Relaxed structures from a DFT study of CH3OH adsorbed on Si-terminated C54-TiSi2(111)

They can include metastable forms and reference structures, such as a clean host or a free molecule. Learned potentials proposed many of the starting structures, and made any amorphous part.

A slab (CH4OSi48Ti24), relaxed in rev-vdW-DF2 with the first 30 atoms held:
78
Lattice="11.8869 0 0 -3.2621 11.4608 0 0 0 25" pbc="T T F"
Si 0.07 2.651 6
Si 6.014 2.651 6
Si 2.945 6.471 6
Si 8.889 6.471 6
Si -0.123 10.292 6
Si 5.82 10.292 6
Si 3.042 1.896 6.934
Si 8.986 1.896 6.934
Si -0.026 5.716 6.934
Si 5.917 5.716 6.934
Si 2.849 9.536 6.934
Si 8.792 9.536 6.934
Ti 5.072 0.384 7.256
Ti 11.016 0.384 7.256
Ti 2.004 4.204 7.256
Ti 7.947 4.204 7.256
Ti -1.065 8.024 7.256
Ti 4.879 8.024 7.256
Ti -0.968 3.448 8.19
Ti 4.975 3.448 8.19
Ti 1.907 7.269 8.19
Ti 7.85 7.269 8.19
Ti -1.162 11.089 8.19
Ti 4.782 11.089 8.19
Si 1.062 1.936 8.512
Si 7.005 1.936 8.512
Si 3.937 5.757 8.512
Si 9.88 5.757 8.512
Si 0.868 9.577 8.512
Si 6.812 9.577 8.512
Si 3.994 1.212 9.457
Si 9.923 1.225 9.456
Si 0.929 5.028 9.456
Si 6.871 5.031 9.454
Si -2.148 8.859 9.459
Si 3.805 8.853 9.454
Si 2.924 3.452 9.725
Si 8.862 3.462 9.74
Si -0.154 7.271 9.732
Si 5.791 7.267 9.723
Si 2.727 11.099 9.737
Si 8.646 11.116 9.745
Si -0.057 2.691 10.519
Si 5.9 2.699 10.542
Si 2.825 6.518 10.539
Si 8.763 6.518 10.543
Si -0.222 10.361 10.549
Si 5.705 10.356 10.508
Ti 1.992 1.199 11.138
Ti 7.937 1.178 11.145
Ti -1.077 5.004 11.128
Ti 4.866 5.001 11.115
Ti 1.798 8.816 11.114
Ti 7.731 8.822 11.127
Ti 4.917 0.449 11.9
Ti 1.896 4.297 11.877
Ti 7.786 4.271 11.897
Ti -1.201 8.071 11.904
Ti 4.717 8.072 11.882
Ti 10.887 0.439 12.055
Si -2.273 10.367 12.141
Si 3.809 2.754 12.266
Si 9.734 2.768 12.272
Si 0.748 6.567 12.255
Si 6.681 6.569 12.252
Si 3.577 10.374 12.266
Si 5.895 10.18 12.838
Si 6.139 2.604 12.904
Si 0.164 2.772 12.85
Si 3.084 6.428 12.905
Si 9.019 6.422 12.902
Si 0.041 10.207 12.916
O 11.237 0.247 14.384
H 0.274 0.519 14.547
H 9.369 0.473 15.187
H 10.399 1.933 15.329
C 10.385 0.833 15.394
H 10.707 0.499 16.39

A slab (CH4OSi48Ti24), relaxed in rev-vdW-DF2 with the first 30 atoms held:
78
Lattice="11.8869 0 0 -3.2621 11.4608 0 0 0 25" pbc="T T F"
Si 0.07 2.651 6
Si 6.014 2.651 6
Si 2.945 6.471 6
Si 8.889 6.471 6
Si -0.123 10.292 6
Si 5.82 10.292 6
Si 3.042 1.896 6.934
Si 8.986 1.896 6.934
Si -0.026 5.716 6.934
Si 5.917 5.716 6.934
Si 2.849 9.536 6.934
Si 8.792 9.536 6.934
Ti 5.072 0.384 7.256
Ti 11.016 0.384 7.256
Ti 2.004 4.204 7.256
Ti 7.947 4.204 7.256
Ti -1.065 8.024 7.256
Ti 4.879 8.024 7.256
Ti -0.968 3.448 8.19
Ti 4.975 3.448 8.19
Ti 1.907 7.269 8.19
Ti 7.85 7.269 8.19
Ti -1.162 11.089 8.19
Ti 4.782 11.089 8.19
Si 1.062 1.936 8.512
Si 7.005 1.936 8.512
Si 3.937 5.757 8.512
Si 9.88 5.757 8.512
Si 0.868 9.577 8.512
Si 6.812 9.577 8.512
Si 3.988 1.219 9.459
Si 9.941 1.212 9.452
Si 0.912 5.044 9.458
Si 6.87 5.033 9.456
Si 3.803 8.848 9.456
Si -2.14 8.852 9.455
Si 2.896 3.475 9.749
Si 8.863 3.458 9.736
Si -0.15 7.281 9.741
Si 5.799 7.272 9.724
Si 2.72 11.09 9.732
Si 8.667 11.087 9.724
Si -0.05 2.711 10.501
Si 5.913 2.719 10.547
Si 2.818 6.507 10.526
Si 8.775 6.52 10.541
Si -0.25 10.339 10.545
Si 5.7 10.338 10.537
Ti 1.981 1.184 11.13
Ti 7.933 1.174 11.111
Ti -1.075 4.996 11.146
Ti 4.869 5.018 11.135
Ti 1.798 8.824 11.13
Ti 7.741 8.822 11.114
Ti 4.935 0.434 11.903
Ti 10.851 0.431 11.88
Ti 7.788 4.272 11.898
Ti -1.228 8.093 11.899
Ti 4.773 8.121 11.874
Si 3.864 2.737 12.144
Ti 1.872 4.26 12.066
Si 9.704 2.735 12.265
Si 0.723 6.591 12.269
Si 6.682 6.576 12.267
Si -2.333 10.391 12.255
Si 3.62 10.389 12.257
Si 0.13 2.548 12.825
Si 6.183 2.562 12.912
Si 9.013 6.424 12.903
Si 3.049 6.604 12.859
Si 0.004 10.248 12.905
Si 5.957 10.251 12.904
O 2.012 4.2 14.427
H 2.396 5.065 14.683
H 2.081 2.228 14.991
H 3.639 3.091 15.173
C 2.547 3.174 15.292
H 2.289 3.399 16.337

A slab (CH4OSi48Ti24), relaxed in rev-vdW-DF2 with the first 30 atoms held:
78
Lattice="11.8869 0 0 -3.2621 11.4608 0 0 0 25" pbc="T T F"
Si 0.07 2.651 6
Si 6.014 2.651 6
Si 2.945 6.471 6
Si 8.889 6.471 6
Si -0.123 10.292 6
Si 5.82 10.292 6
Si 3.042 1.896 6.934
Si 8.986 1.896 6.934
Si -0.026 5.716 6.934
Si 5.917 5.716 6.934
Si 2.849 9.536 6.934
Si 8.792 9.536 6.934
Ti 5.072 0.384 7.256
Ti 11.016 0.384 7.256
Ti 2.004 4.204 7.256
Ti 7.947 4.204 7.256
Ti -1.065 8.024 7.256
Ti 4.879 8.024 7.256
Ti -0.968 3.448 8.19
Ti 4.975 3.448 8.19
Ti 1.907 7.269 8.19
Ti 7.85 7.269 8.19
Ti -1.162 11.089 8.19
Ti 4.782 11.089 8.19
Si 1.062 1.936 8.512
Si 7.005 1.936 8.512
Si 3.937 5.757 8.512
Si 9.88 5.757 8.512
Si 0.868 9.577 8.512
Si 6.812 9.577 8.512
Si 4 1.208 9.461
Si 9.94 1.209 9.456
Si 0.93 5.028 9.46
Si 6.875 5.03 9.458
Si 3.808 8.846 9.456
Si -2.136 8.852 9.459
Si 2.921 3.451 9.737
Si 8.865 3.454 9.73
Si -0.144 7.271 9.737
Si 5.798 7.269 9.733
Si 2.729 11.091 9.729
Si 8.666 11.091 9.735
Si -0.047 2.702 10.541
Si 5.896 2.705 10.537
Si 2.827 6.522 10.543
Si 8.772 6.524 10.542
Si -0.237 10.339 10.54
Si 5.684 10.356 10.556
Ti 1.995 1.179 11.13
Ti 7.931 1.192 11.104
Ti -1.075 5.002 11.129
Ti 4.868 4.999 11.124
Ti 1.81 8.829 11.136
Ti 7.737 8.825 11.114
Ti 4.954 0.433 11.904
Ti 10.845 0.425 11.909
Ti 1.86 4.263 11.905
Ti 7.803 4.27 11.899
Ti -1.208 8.088 11.898
Ti 4.741 8.084 11.885
Si 3.818 2.738 12.255
Si 9.754 2.745 12.252
Si 0.747 6.571 12.265
Si 6.676 6.565 12.284
Si -2.328 10.39 12.253
Si 3.705 10.395 12.273
Si 0.2 2.581 12.899
Si 6.155 2.599 12.896
Si 3.086 6.429 12.903
Si 9.026 6.419 12.902
Si 0.011 10.248 12.899
Si 6.042 10.143 12.981
H 6.447 8.271 14.609
O 6.457 9.216 14.889
H 8.563 9.155 14.999
C 7.701 9.52 15.577
H 7.748 10.611 15.661
H 7.678 9.063 16.575

A slab (CH4OSi48Ti24), relaxed in rev-vdW-DF2 with the first 30 atoms held:
78
Lattice="11.8869 0 0 -3.2621 11.4608 0 0 0 25" pbc="T T F"
Si 0.07 2.651 6
Si 6.014 2.651 6
Si 2.945 6.471 6
Si 8.889 6.471 6
Si -0.123 10.292 6
Si 5.82 10.292 6
Si 3.042 1.896 6.934
Si 8.986 1.896 6.934
Si -0.026 5.716 6.934
Si 5.917 5.716 6.934
Si 2.849 9.536 6.934
Si 8.792 9.536 6.934
Ti 5.072 0.384 7.256
Ti 11.016 0.384 7.256
Ti 2.004 4.204 7.256
Ti 7.947 4.204 7.256
Ti -1.065 8.024 7.256
Ti 4.879 8.024 7.256
Ti -0.968 3.448 8.19
Ti 4.975 3.448 8.19
Ti 1.907 7.269 8.19
Ti 7.85 7.269 8.19
Ti -1.162 11.089 8.19
Ti 4.782 11.089 8.19
Si 1.062 1.936 8.512
Si 7.005 1.936 8.512
Si 3.937 5.757 8.512
Si 9.88 5.757 8.512
Si 0.868 9.577 8.512
Si 6.812 9.577 8.512
Si 3.997 1.209 9.456
Si 9.943 1.208 9.461
Si 0.932 5.03 9.458
Si 6.874 5.028 9.46
Si -2.135 8.846 9.456
Si 3.807 8.852 9.459
Si 2.922 3.454 9.731
Si 8.865 3.451 9.737
Si -0.145 7.269 9.732
Si 5.799 7.271 9.737
Si 2.722 11.091 9.735
Si 8.673 11.091 9.729
Si -0.048 2.705 10.537
Si 5.896 2.702 10.541
Si 2.829 6.524 10.542
Si 8.77 6.522 10.543
Si 5.706 10.339 10.54
Si -0.259 10.356 10.556
Ti 1.987 1.192 11.104
Ti 7.939 1.179 11.13
Ti -1.075 4.999 11.124
Ti 4.869 5.002 11.128
Ti 1.794 8.825 11.115
Ti 7.753 8.829 11.136
Ti 4.901 0.425 11.909
Ti 10.897 0.433 11.904
Ti 1.86 4.269 11.899
Ti 7.804 4.263 11.905
Ti -1.202 8.084 11.885
Ti 4.735 8.088 11.898
Si 3.811 2.745 12.253
Si 9.761 2.738 12.256
Si 0.732 6.565 12.283
Si 6.69 6.571 12.265
Si -2.238 10.395 12.273
Si 3.616 10.39 12.253
Si 0.212 2.599 12.896
Si 6.144 2.581 12.899
Si 3.083 6.419 12.902
Si 9.03 6.429 12.903
Si 5.955 10.247 12.899
Si 0.099 10.142 12.981
H 0.502 8.27 14.612
O 0.515 9.216 14.892
H 2.621 9.158 14.995
C 1.76 9.516 15.578
H 1.805 10.607 15.668
H 1.741 9.053 16.573

A slab (CH4OSi48Ti24), relaxed in rev-vdW-DF2 with the first 30 atoms held:
78
Lattice="11.8869 0 0 -3.2621 11.4608 0 0 0 25" pbc="T T F"
Si 0.07 2.651 6
Si 6.014 2.651 6
Si 2.945 6.471 6
Si 8.889 6.471 6
Si -0.123 10.292 6
Si 5.82 10.292 6
Si 3.042 1.896 6.934
Si 8.986 1.896 6.934
Si -0.026 5.716 6.934
Si 5.917 5.716 6.934
Si 2.849 9.536 6.934
Si 8.792 9.536 6.934
Ti 5.072 0.384 7.256
Ti 11.016 0.384 7.256
Ti 2.004 4.204 7.256
Ti 7.947 4.204 7.256
Ti -1.065 8.024 7.256
Ti 4.879 8.024 7.256
Ti -0.968 3.448 8.19
Ti 4.975 3.448 8.19
Ti 1.907 7.269 8.19
Ti 7.85 7.269 8.19
Ti -1.162 11.089 8.19
Ti 4.782 11.089 8.19
Si 1.062 1.936 8.512
Si 7.005 1.936 8.512
Si 3.937 5.757 8.512
Si 9.88 5.757 8.512
Si 0.868 9.577 8.512
Si 6.812 9.577 8.512
Si 3.999 1.208 9.46
Si 9.942 1.211 9.457
Si 0.934 5.032 9.458
Si 6.874 5.026 9.456
Si 3.807 8.849 9.462
Si -2.141 8.851 9.455
Si 2.923 3.451 9.739
Si 8.863 3.451 9.724
Si -0.152 7.271 9.734
Si 5.798 7.272 9.731
Si 2.727 11.091 9.736
Si 8.672 11.096 9.732
Si -0.043 2.706 10.548
Si 5.892 2.7 10.54
Si 2.831 6.519 10.54
Si -0.242 10.341 10.54
Si 5.702 10.347 10.538
Si 8.754 6.536 10.554
Ti 1.995 1.183 11.129
Ti 7.934 1.182 11.125
Ti -1.081 5.006 11.112
Ti 4.877 5.006 11.139
Ti 1.801 8.82 11.13
Ti 7.739 8.834 11.108
Ti 4.929 0.443 11.903
Ti 10.873 0.446 11.9
Ti 1.856 4.266 11.903
Ti 7.81 4.261 11.886
Ti -1.231 8.072 11.904
Ti 4.757 8.075 11.905
Si 9.765 2.745 12.231
Si 3.812 2.751 12.268
Si 0.74 6.57 12.256
Si 6.762 6.576 12.266
Si -2.325 10.387 12.257
Si 3.623 10.38 12.256
Si 0.216 2.585 12.915
Si 6.151 2.607 12.899
Si 3.078 6.429 12.899
Si 0.009 10.228 12.897
Si 5.961 10.24 12.898
Si 9.119 6.316 12.958
H -1.085 5.071 14.553
O 10.014 5.516 14.935
H 8.92 3.717 15.059
C 9.254 4.551 15.698
H 8.381 5.084 16.09
H 9.863 4.172 16.53
